Relaxed crystal structures

Gd2RuGa4Sn2 (I4/mmm), relaxed in r2SCAN:
{"group": "I4/mmm", "cell": {"a": 4.42, "c": 19.908}, "sites": [["Gd", "4e", 0, 0, 0.1695], ["Ru", "2a", 0, 0, 0], ["Ga", "8g", 0, 0.5, 0.0644], ["Sn", "4e", 0, 0, 0.3293]]}

GdTaRu2 (P4/mmm), relaxed in r2SCAN:
{"group": "P4/mmm", "cell": {"a": 3.202, "c": 6.943}, "sites": [["Gd", "1a", 0, 0, 0], ["Ta", "1b", 0, 0, 0.5], ["Ru", "2h", 0.5, 0.5, 0.2862]]}

Gd2RuCd (P4/mmm), relaxed in r2SCAN:
{"group": "P4/mmm", "cell": {"a": 3.493, "c": 7.682}, "sites": [["Gd", "2g", 0, 0, 0.2152], ["Ru", "1c", 0.5, 0.5, 0], ["Cd", "1d", 0.5, 0.5, 0.5]]}

Gd2RuCd (Fm-3m), relaxed in r2SCAN:
{"group": "Fm-3m", "cell": {"a": 7.167}, "sites": [["Ru", "4a", 0, 0, 0], ["Cd", "4b", 0.5, 0.5, 0.5], ["Gd", "8c", 0.25, 0.25, 0.25]]}

MnRuSb6 (C2/m), relaxed in r2SCAN:
{"group": "C2/m", "cell": {"a": 13.292, "b": 9.384, "c": 9.43, "beta": 134.83}, "sites": [["Mn", "4e", 0.25, 0.25, 0], ["Ru", "4f", 0.25, 0.25, 0.5], ["Sb", "4i", 0.1513, 0, 0.8003], ["Sb", "4i", 0.1541, 0, 0.4843], ["Sb", "8j", 0.0068, 0.3411, 0.1594], ["Sb", "8j", 0.1581, 0.3465, 0.6522]]}

PuRu2Si2 (I4/mmm), relaxed in r2SCAN:
{"group": "I4/mmm", "cell": {"a": 4.176, "c": 9.67}, "sites": [["Pu", "2a", 0, 0, 0], ["Ru", "4d", 0, 0.5, 0.25], ["Si", "4e", 0, 0, 0.3666]]}

RuSb3 (Im-3), relaxed in r2SCAN:
{"group": "Im-3", "cell": {"a": 9.327}, "sites": [["Ru", "8c", 0.25, 0.25, 0.25], ["Sb", "24g", 0, 0.3383, 0.1558]]}
